Relaxed structures from a DFT study of Sn on Ag's site at the intrinsic stacking fault on (111) in Ag (Fm-3m)

They can include metastable forms, forms that only their symmetry keeps from distorting, and reference structures, such as a clean host or a free molecule. Many lattices were held, and may come from another functional. Learned potentials proposed many of the starting structures, and made any amorphous part.

A periodic cell with the fault and a point defect at one site (131 Ag and 1 Sn atoms), relaxed in r2SCAN:
132
Lattice="8.7106 -5.0291 0 0 10.0582 0 0 0 26.1051" pbc="T T T"
Ag 1.452 -0.839 2.35
Ag 0 1.677 2.35
Ag 2.904 1.677 2.35
Ag 5.807 -3.353 2.355
Ag 4.355 -0.838 2.354
Ag 7.259 -0.838 2.355
Ag 5.807 1.676 2.355
Ag 1.452 4.191 2.354
Ag 4.356 4.191 2.355
Ag 7.259 4.191 2.354
Ag 0 6.705 2.355
Ag 2.904 6.705 2.355
Ag 7.259 -4.19 4.721
Ag 2.902 -1.676 4.721
Ag 5.807 -1.676 4.725
Ag 1.452 0.838 4.715
Ag 4.355 0.839 4.721
Ag 7.259 0.838 4.724
Ag -0.001 3.352 4.721
Ag 2.904 3.352 4.721
Ag 5.808 3.353 4.725
Ag 1.452 5.867 4.725
Ag 4.355 5.867 4.724
Ag 0.001 8.382 4.721
Ag 7.256 -2.513 7.091
Ag 0 0 7.087
Ag 2.904 0 7.087
Ag 5.807 0.002 7.091
Ag 8.709 -0.001 7.091
Ag 1.452 2.515 7.087
Ag 4.359 2.516 7.091
Ag 7.261 2.513 7.091
Ag 2.906 5.028 7.091
Ag 5.807 5.031 7.091
Ag 1.452 7.54 7.091
Ag 4.353 7.543 7.091
Ag 8.695 -3.344 9.443
Ag 2.919 1.685 9.443
Ag 1.452 9.202 9.443
Ag 4.362 -0.842 9.46
Ag 7.255 -0.835 9.463
Ag 5.812 1.678 9.463
Ag 8.709 1.671 9.463
Ag 1.452 4.199 9.46
Ag 4.359 4.195 9.463
Ag 7.252 4.187 9.46
Ag 2.905 6.7 9.463
Ag 5.802 6.707 9.463
Ag 5.805 -1.675 11.851
Ag 8.692 -1.65 11.851
Sn 1.452 0.838 11.854
Ag 4.388 0.841 11.851
Ag 7.259 0.838 11.851
Ag 8.697 3.324 11.851
Ag 2.922 3.379 11.851
Ag 5.809 3.354 11.851
Ag 1.452 5.865 11.851
Ag 4.355 5.867 11.851
Ag 7.227 5.87 11.851
Ag 2.917 8.353 11.851
Ag 5.802 -3.35 14.242
Ag 4.362 -0.842 14.246
Ag 7.254 -0.835 14.242
Ag 5.812 1.679 14.242
Ag 1.452 4.199 14.246
Ag 4.36 4.194 14.242
Ag 7.252 4.187 14.246
Ag -0.001 6.7 14.242
Ag 2.904 6.7 14.242
Ag 8.694 -3.343 14.263
Ag 2.92 1.686 14.263
Ag 1.452 9.201 14.263
Ag 2.906 -1.678 16.617
Ag 5.809 -1.678 16.62
Ag 1.452 0.838 16.622
Ag 4.358 0.837 16.617
Ag 7.259 0.838 16.62
Ag 0 3.355 16.617
Ag 2.904 3.355 16.617
Ag 5.805 3.351 16.62
Ag 8.708 3.351 16.617
Ag 1.452 5.87 16.62
Ag 4.355 5.867 16.62
Ag 7.256 5.866 16.617
Ag 4.355 -2.515 18.986
Ag 7.26 -2.515 18.986
Ag 0 0 18.988
Ag 2.904 0 18.988
Ag 5.807 0 18.986
Ag 1.452 2.515 18.988
Ag 4.354 2.514 18.986
Ag 7.259 2.515 18.986
Ag 0 5.029 18.986
Ag 2.904 5.029 18.986
Ag 5.807 5.029 18.986
Ag 1.452 7.545 18.986
Ag 5.807 -3.353 21.353
Ag 1.452 -0.838 21.358
Ag 4.355 -0.838 21.355
Ag 7.259 -0.838 21.353
Ag 0 1.676 21.358
Ag 2.903 1.676 21.358
Ag 5.807 1.676 21.353
Ag 1.452 4.191 21.355
Ag 4.355 4.191 21.353
Ag 7.259 4.191 21.355
Ag 0 6.706 21.353
Ag 2.904 6.706 21.353
Ag 7.259 -4.191 23.723
Ag 2.903 -1.677 23.723
Ag 5.807 -1.676 23.722
Ag 1.452 0.838 23.725
Ag 4.355 0.838 23.723
Ag 7.259 0.838 23.721
Ag 0 3.353 23.723
Ag 2.904 3.353 23.723
Ag 5.807 3.353 23.722
Ag 1.452 5.867 23.722
Ag 4.355 5.867 23.721
Ag 0 8.382 23.723
Ag 4.355 -2.514 26.091
Ag 7.259 -2.514 26.091
Ag 0 0 26.09
Ag 2.904 0 26.09
Ag 5.807 0 26.091
Ag 1.452 2.515 26.09
Ag 4.356 2.515 26.091
Ag 7.259 2.515 26.091
Ag 0 5.029 26.091
Ag 2.904 5.029 26.091
Ag 5.807 5.029 26.091
Ag 1.452 7.543 26.091

A periodic cell with the fault and a point defect at one site (131 Ag and 1 Sn atoms), relaxed in r2SCAN:
132
Lattice="8.7106 -5.0291 0 0 10.0582 0 0 0 26.1051" pbc="T T T"
Ag 1.453 -0.839 2.349
Ag 4.354 -0.839 2.349
Ag 0 1.677 2.349
Ag 2.904 1.676 2.341
Ag 5.807 1.677 2.349
Ag 1.451 4.19 2.349
Ag 4.356 4.19 2.349
Ag 5.807 -3.353 2.353
Ag 7.258 -0.838 2.353
Ag 7.26 4.192 2.353
Ag 0 6.705 2.353
Ag 2.904 6.704 2.353
Ag 7.259 -4.188 4.72
Ag 5.805 -1.678 4.72
Ag 8.707 -1.675 4.718
Ag 1.452 0.838 4.712
Ag 4.356 0.838 4.712
Ag 7.259 0.841 4.72
Ag 2.904 3.353 4.712
Ag 5.81 3.355 4.718
Ag 1.45 5.866 4.72
Ag 4.358 5.866 4.72
Ag 0.002 8.38 4.72
Ag 2.904 8.378 4.718
Ag 7.255 -2.513 7.092
Ag 2.904 -0.018 7.068
Ag 5.815 -0.004 7.085
Ag 8.708 0.003 7.092
Ag 1.436 2.524 7.068
Ag 4.371 2.524 7.068
Ag 7.263 2.516 7.092
Ag 2.904 5.038 7.085
Ag 5.81 5.032 7.092
Ag 8.703 5.025 7.085
Ag 1.451 7.539 7.092
Ag 4.356 7.539 7.092
Ag 5.807 -3.353 9.475
Ag 8.679 -3.353 9.475
Ag 4.371 -0.865 9.475
Ag 7.259 -0.838 9.475
Sn 2.904 1.676 9.477
Ag 5.839 1.677 9.475
Ag 1.436 4.218 9.475
Ag 4.371 4.218 9.475
Ag 7.259 4.191 9.475
Ag 0 6.705 9.475
Ag 2.904 6.705 9.475
Ag 1.436 9.193 9.475
Ag 5.81 -1.679 11.862
Ag 8.703 -1.672 11.868
Ag 1.436 0.829 11.887
Ag 4.371 0.829 11.887
Ag 7.263 0.837 11.862
Ag 8.707 3.35 11.862
Ag 2.904 3.371 11.887
Ag 5.815 3.357 11.868
Ag 1.451 5.872 11.862
Ag 4.356 5.872 11.862
Ag 7.255 5.866 11.862
Ag 2.904 8.373 11.868
Ag 5.807 -3.353 14.244
Ag 8.708 -3.352 14.243
Ag 4.356 -0.841 14.243
Ag 7.256 -0.837 14.244
Ag 2.904 1.676 14.249
Ag 5.81 1.677 14.243
Ag 1.45 4.193 14.243
Ag 4.357 4.193 14.243
Ag 7.261 4.192 14.244
Ag 0 6.705 14.244
Ag 2.904 6.703 14.244
Ag 1.451 9.218 14.243
Ag 7.259 -4.19 16.615
Ag 2.904 -1.676 16.613
Ag 5.807 -1.677 16.615
Ag 1.451 0.838 16.617
Ag 4.356 0.838 16.617
Ag 7.259 0.839 16.615
Ag 0 3.352 16.613
Ag 2.904 3.354 16.617
Ag 5.807 3.352 16.613
Ag 1.451 5.867 16.615
Ag 4.356 5.867 16.615
Ag 0.001 8.381 16.615
Ag 4.355 -2.514 18.982
Ag 7.259 -2.515 18.982
Ag 0 0 18.984
Ag 2.904 0 18.985
Ag 5.807 0 18.984
Ag 1.452 2.515 18.985
Ag 4.356 2.515 18.985
Ag 7.259 2.514 18.982
Ag 0 5.029 18.982
Ag 2.904 5.029 18.984
Ag 5.807 5.029 18.982
Ag 1.452 7.544 18.982
Ag 5.807 -3.353 21.349
Ag 0 6.705 21.349
Ag 1.452 -0.838 21.352
Ag 4.355 -0.838 21.352
Ag 7.259 -0.838 21.351
Ag 0 1.676 21.352
Ag 2.904 1.676 21.352
Ag 5.807 1.676 21.352
Ag 1.452 4.191 21.352
Ag 4.355 4.191 21.352
Ag 7.259 4.191 21.351
Ag 2.904 6.706 21.351
Ag 7.259 -4.19 23.719
Ag 2.904 -1.677 23.719
Ag 5.807 -1.676 23.719
Ag 1.451 0.838 23.719
Ag 4.356 0.838 23.719
Ag 7.259 0.839 23.719
Ag 0 3.353 23.719
Ag 2.904 3.353 23.719
Ag 5.807 3.353 23.719
Ag 1.451 5.867 23.719
Ag 4.356 5.867 23.719
Ag 0.001 8.382 23.719
Ag 4.355 -2.515 26.088
Ag 7.258 -2.514 26.088
Ag 0 0 26.087
Ag 2.904 -0.001 26.084
Ag 5.807 0 26.087
Ag 1.451 2.515 26.084
Ag 4.356 2.515 26.084
Ag 7.259 2.515 26.088
Ag 0 5.029 26.088
Ag 2.904 5.029 26.087
Ag 5.808 5.029 26.088
Ag 1.452 7.543 26.088

A periodic cell with the fault and a point defect at one site (131 Ag and 1 Sn atoms), relaxed in r2SCAN:
132
Lattice="8.7106 -5.0291 0 0 10.0582 0 0 0 26.1051" pbc="T T T"
Ag 5.804 -3.351 2.346
Ag 1.452 -0.838 2.34
Ag 4.356 -0.835 2.348
Ag 7.256 -0.839 2.348
Ag 0 1.677 2.34
Ag 2.907 1.678 2.346
Ag 5.809 1.675 2.348
Ag 1.454 4.19 2.348
Ag 4.355 4.194 2.348
Ag 7.258 4.191 2.34
Ag 0 6.701 2.346
Ag 2.901 6.704 2.348
Ag 7.243 -4.182 4.695
Ag 2.911 -1.681 4.713
Ag 5.804 -1.673 4.72
Ag 1.468 0.848 4.695
Ag 4.359 0.839 4.72
Ag 7.258 0.834 4.72
Ag 5.8 3.348 4.713
Ag 0 3.361 4.713
Ag 2.906 3.356 4.72
Ag 1.453 5.863 4.72
Ag 4.351 5.868 4.72
Ag 0 8.363 4.695
Ag 4.355 -2.515 7.103
Ag 7.243 -2.488 7.103
Sn 0 0 7.103
Ag 2.935 0 7.103
Ag 5.807 0 7.103
Ag 1.467 2.542 7.103
Ag 4.355 2.515 7.103
Ag 7.243 2.487 7.103
Ag 0 5.029 7.103
Ag 2.904 5.029 7.103
Ag 5.776 5.029 7.103
Ag 1.467 7.517 7.103
Ag 5.799 -3.348 9.493
Ag 1.468 -0.848 9.511
Ag 4.359 -0.839 9.486
Ag 7.258 -0.834 9.486
Ag 0 1.695 9.511
Ag 2.911 1.681 9.493
Ag 5.804 1.673 9.486
Ag 1.453 4.195 9.486
Ag 4.351 4.19 9.486
Ag 7.243 4.181 9.511
Ag 0 6.697 9.493
Ag 2.906 6.702 9.486
Ag 7.258 -4.191 11.869
Ag 2.907 -1.678 11.865
Ag 5.809 -1.675 11.862
Ag 1.452 0.838 11.869
Ag 4.356 0.836 11.862
Ag 7.256 0.839 11.862
Ag 0 3.357 11.865
Ag 2.902 3.355 11.862
Ag 5.804 3.351 11.865
Ag 1.454 5.868 11.862
Ag 4.355 5.865 11.862
Ag 0 8.381 11.869
Ag 5.807 -3.353 14.239
Ag 1.453 -0.839 14.242
Ag 4.356 -0.838 14.239
Ag 7.259 -0.838 14.239
Ag 0 1.677 14.242
Ag 2.903 1.676 14.239
Ag 5.807 1.676 14.239
Ag 1.452 4.191 14.239
Ag 4.355 4.191 14.239
Ag 7.258 4.19 14.242
Ag 0 6.706 14.239
Ag 2.904 6.705 14.239
Ag 7.259 -4.191 16.614
Ag 2.903 -1.676 16.612
Ag 5.808 -1.676 16.61
Ag 1.452 0.838 16.614
Ag 4.355 0.838 16.61
Ag 7.258 0.839 16.61
Ag 0 3.353 16.612
Ag 2.903 3.353 16.61
Ag 5.807 3.353 16.612
Ag 1.452 5.868 16.61
Ag 4.355 5.867 16.61
Ag 0 8.382 16.614
Ag 4.356 -2.515 18.979
Ag 7.259 -2.515 18.98
Ag 0 0 18.981
Ag 2.903 0 18.98
Ag 5.807 0 18.978
Ag 1.452 2.515 18.98
Ag 4.355 2.514 18.979
Ag 7.259 2.515 18.98
Ag 0 5.029 18.979
Ag 2.904 5.029 18.978
Ag 5.807 5.029 18.98
Ag 1.452 7.544 18.98
Ag 5.807 -3.353 21.348
Ag 1.452 -0.838 21.347
Ag 4.355 -0.838 21.348
Ag 7.258 -0.839 21.348
Ag 0 1.677 21.347
Ag 2.904 1.676 21.348
Ag 5.808 1.676 21.348
Ag 1.452 4.191 21.348
Ag 4.355 4.191 21.348
Ag 7.258 4.191 21.347
Ag 0 6.705 21.348
Ag 2.903 6.705 21.348
Ag 7.258 -4.19 23.712
Ag 2.903 -1.676 23.715
Ag 5.807 -1.676 23.717
Ag 1.453 0.839 23.712
Ag 4.356 0.838 23.717
Ag 7.259 0.838 23.717
Ag 0 3.352 23.715
Ag 2.904 3.353 23.717
Ag 5.807 3.353 23.715
Ag 1.452 5.867 23.717
Ag 4.355 5.867 23.717
Ag 0 8.381 23.712
Ag 4.354 -2.514 26.087
Ag 7.258 -2.515 26.082
Ag 0 0 26.074
Ag 2.904 0.001 26.082
Ag 5.807 0 26.086
Ag 1.453 2.514 26.082
Ag 4.357 2.515 26.087
Ag 7.26 2.514 26.082
Ag 0 5.028 26.087
Ag 2.904 5.029 26.086
Ag 5.807 5.03 26.082
Ag 1.451 7.543 26.082

A periodic cell with the fault and a point defect at one site (131 Ag and 1 Sn atoms), relaxed in r2SCAN:
132
Lattice="8.7106 -5.0291 0 0 10.0582 0 0 0 26.1051" pbc="T T T"
Ag 5.807 -3.353 2.359
Ag 8.679 -3.353 2.359
Ag 4.371 -0.865 2.359
Ag 7.259 -0.838 2.359
Sn 2.904 1.676 2.359
Ag 5.838 1.676 2.359
Ag 1.436 4.218 2.359
Ag 4.371 4.218 2.359
Ag 7.259 4.191 2.359
Ag 0 6.705 2.359
Ag 2.904 6.705 2.359
Ag 1.436 9.193 2.359
Ag 5.81 -1.68 4.741
Ag 8.703 -1.672 4.749
Ag 7.263 0.837 4.741
Ag 8.707 3.35 4.741
Ag 5.815 3.357 4.749
Ag 1.451 5.872 4.741
Ag 4.356 5.872 4.741
Ag 7.255 5.866 4.741
Ag 2.904 8.373 4.749
Ag 1.435 0.829 4.767
Ag 4.372 0.829 4.767
Ag 2.904 3.372 4.767
Ag 4.358 -2.514 7.114
Ag 7.259 -2.517 7.114
Ag 2.904 0 7.122
Ag 5.811 -0.002 7.116
Ag 1.451 2.515 7.122
Ag 4.356 2.515 7.122
Ag 7.259 2.512 7.114
Ag 0.002 5.031 7.114
Ag 2.904 5.033 7.116
Ag 5.805 5.031 7.114
Ag 8.707 5.027 7.116
Ag 1.449 7.545 7.114
Ag 5.807 -3.353 9.481
Ag 1.451 -0.838 9.485
Ag 4.356 -0.838 9.485
Ag 7.26 -0.839 9.481
Ag 0 1.675 9.485
Ag 2.904 1.676 9.493
Ag 5.807 1.675 9.485
Ag 1.453 4.191 9.485
Ag 4.355 4.191 9.485
Ag 7.258 4.19 9.481
Ag 0 6.705 9.481
Ag 2.904 6.707 9.481
Ag 7.259 -4.191 11.855
Ag 2.904 -1.676 11.857
Ag 5.807 -1.676 11.855
Ag 1.451 0.838 11.86
Ag 4.356 0.838 11.86
Ag 7.259 0.838 11.855
Ag 0 3.353 11.857
Ag 2.904 3.354 11.86
Ag 5.807 3.353 11.857
Ag 1.452 5.867 11.855
Ag 4.355 5.867 11.855
Ag 0 8.382 11.855
Ag 5.807 -3.353 14.23
Ag 1.452 -0.838 14.233
Ag 4.355 -0.838 14.233
Ag 7.259 -0.838 14.232
Ag 0 1.677 14.233
Ag 2.904 1.676 14.233
Ag 5.807 1.677 14.233
Ag 1.451 4.191 14.233
Ag 4.356 4.191 14.233
Ag 7.259 4.191 14.232
Ag 0 6.705 14.23
Ag 2.904 6.705 14.232
Ag 7.259 -4.19 16.604
Ag 2.904 -1.677 16.605
Ag 5.807 -1.676 16.604
Ag 1.451 0.838 16.604
Ag 4.356 0.838 16.604
Ag 7.259 0.839 16.604
Ag 0 3.353 16.605
Ag 2.904 3.353 16.604
Ag 5.807 3.353 16.605
Ag 1.451 5.867 16.604
Ag 4.356 5.867 16.604
Ag 0.001 8.382 16.604
Ag 4.355 -2.515 18.974
Ag 7.258 -2.514 18.974
Ag 0 0 18.972
Ag 2.904 -0.001 18.969
Ag 5.807 0 18.972
Ag 1.451 2.515 18.969
Ag 4.356 2.515 18.969
Ag 7.259 2.515 18.974
Ag 0 5.029 18.974
Ag 2.904 5.029 18.972
Ag 5.808 5.029 18.974
Ag 1.452 7.543 18.974
Ag 5.807 -3.353 21.343
Ag 1.453 -0.839 21.339
Ag 4.354 -0.839 21.339
Ag 7.258 -0.837 21.344
Ag 0 1.677 21.339
Ag 2.904 1.676 21.331
Ag 5.807 1.677 21.339
Ag 1.451 4.19 21.339
Ag 4.356 4.19 21.339
Ag 7.26 4.192 21.344
Ag 0 6.705 21.343
Ag 2.904 6.704 21.344
Ag 7.259 -4.188 23.71
Ag 5.805 -1.678 23.71
Ag 8.707 -1.674 23.708
Ag 1.451 0.838 23.702
Ag 4.356 0.838 23.702
Ag 7.259 0.841 23.71
Ag 2.904 3.353 23.702
Ag 5.811 3.355 23.708
Ag 1.449 5.866 23.71
Ag 4.358 5.866 23.71
Ag 0.002 8.38 23.71
Ag 2.904 8.378 23.708
Ag 7.255 -2.513 26.082
Ag 2.904 -0.019 26.056
Ag 5.815 -0.004 26.074
Ag 8.707 0.003 26.082
Ag 1.436 2.524 26.056
Ag 4.371 2.524 26.056
Ag 7.263 2.516 26.082
Ag 2.904 5.038 26.074
Ag 5.81 5.032 26.082
Ag 8.703 5.025 26.074
Ag 1.451 7.539 26.082
Ag 4.356 7.539 26.082

A periodic cell with the fault and a point defect at one site (131 Ag and 1 Sn atoms), relaxed in r2SCAN:
132
Lattice="8.7106 -5.0291 0 0 10.0582 0 0 0 26.1051" pbc="T T T"
Ag 5.799 -3.348 2.377
Ag 1.468 -0.848 2.396
Ag 4.36 -0.839 2.37
Ag 7.258 -0.834 2.37
Ag 0 1.695 2.396
Ag 2.911 1.681 2.377
Ag 5.804 1.673 2.37
Ag 1.453 4.195 2.37
Ag 4.351 4.19 2.37
Ag 7.243 4.181 2.396
Ag 0 6.697 2.377
Ag 2.907 6.702 2.37
Ag 2.907 -1.678 4.744
Ag 5.809 -1.675 4.742
Ag 4.356 0.835 4.742
Ag 7.256 0.839 4.742
Ag 0 3.357 4.744
Ag 2.901 3.354 4.742
Ag 5.803 3.351 4.744
Ag 1.454 5.868 4.742
Ag 4.355 5.864 4.742
Ag 7.258 -4.191 4.75
Ag 1.452 0.838 4.75
Ag 0 8.381 4.75
Ag 4.357 -2.515 7.109
Ag 7.26 -2.514 7.113
Ag 0 0 7.121
Ag 2.904 -0.001 7.113
Ag 5.807 0 7.11
Ag 1.451 2.515 7.113
Ag 4.354 2.514 7.109
Ag 7.258 2.515 7.113
Ag 0 5.031 7.109
Ag 2.904 5.029 7.11
Ag 5.807 5.028 7.113
Ag 1.453 7.544 7.113
Ag 5.807 -3.353 9.481
Ag 1.453 -0.839 9.484
Ag 4.356 -0.838 9.479
Ag 7.259 -0.838 9.479
Ag 0 1.677 9.484
Ag 2.903 1.676 9.481
Ag 5.807 1.676 9.479
Ag 1.452 4.191 9.479
Ag 4.355 4.191 9.479
Ag 7.258 4.19 9.484
Ag 0 6.706 9.481
Ag 2.904 6.705 9.479
Ag 7.258 -4.191 11.853
Ag 2.903 -1.676 11.853
Ag 5.807 -1.676 11.852
Ag 1.452 0.838 11.853
Ag 4.355 0.838 11.852
Ag 7.259 0.838 11.852
Ag 0 3.352 11.853
Ag 2.903 3.353 11.852
Ag 5.807 3.353 11.853
Ag 1.452 5.867 11.852
Ag 4.355 5.867 11.852
Ag 0 8.381 11.853
Ag 5.807 -3.353 14.228
Ag 1.452 -0.838 14.228
Ag 4.355 -0.838 14.229
Ag 7.259 -0.838 14.229
Ag 0 1.677 14.228
Ag 2.903 1.676 14.228
Ag 5.807 1.676 14.229
Ag 1.452 4.191 14.229
Ag 4.355 4.191 14.229
Ag 7.258 4.191 14.228
Ag 0 6.706 14.228
Ag 2.903 6.705 14.229
Ag 7.258 -4.19 16.597
Ag 2.903 -1.676 16.6
Ag 5.807 -1.676 16.601
Ag 1.453 0.839 16.597
Ag 4.356 0.838 16.601
Ag 7.259 0.838 16.601
Ag 0 3.352 16.6
Ag 2.904 3.353 16.601
Ag 5.807 3.353 16.6
Ag 1.452 5.867 16.601
Ag 4.355 5.867 16.601
Ag 0 8.381 16.597
Ag 4.354 -2.514 18.971
Ag 7.258 -2.515 18.967
Ag 0 0 18.96
Ag 2.904 0.001 18.967
Ag 5.807 0 18.971
Ag 1.453 2.514 18.967
Ag 4.357 2.515 18.971
Ag 7.26 2.514 18.967
Ag 0 5.028 18.971
Ag 2.904 5.029 18.971
Ag 5.807 5.03 18.967
Ag 1.451 7.543 18.967
Ag 5.803 -3.351 21.336
Ag 1.452 -0.838 21.33
Ag 4.356 -0.835 21.338
Ag 7.256 -0.839 21.338
Ag 0 1.677 21.33
Ag 2.907 1.678 21.336
Ag 5.809 1.675 21.338
Ag 1.454 4.19 21.338
Ag 4.355 4.194 21.338
Ag 7.258 4.191 21.33
Ag 0 6.701 21.336
Ag 2.901 6.704 21.338
Ag 7.243 -4.181 23.685
Ag 2.911 -1.681 23.703
Ag 5.804 -1.673 23.71
Ag 1.468 0.848 23.685
Ag 4.36 0.839 23.71
Ag 7.258 0.834 23.71
Ag 5.799 3.348 23.703
Ag 0 3.362 23.703
Ag 2.907 3.356 23.71
Ag 1.453 5.863 23.71
Ag 4.351 5.868 23.71
Ag 0 8.363 23.685
Ag 4.355 -2.515 26.093
Ag 7.243 -2.487 26.093
Sn 0 0 26.093
Ag 2.935 0 26.093
Ag 5.807 0 26.093
Ag 1.467 2.542 26.093
Ag 4.355 2.515 26.093
Ag 7.243 2.487 26.093
Ag 0 5.029 26.093
Ag 2.904 5.029 26.093
Ag 5.776 5.029 26.093
Ag 1.467 7.517 26.093
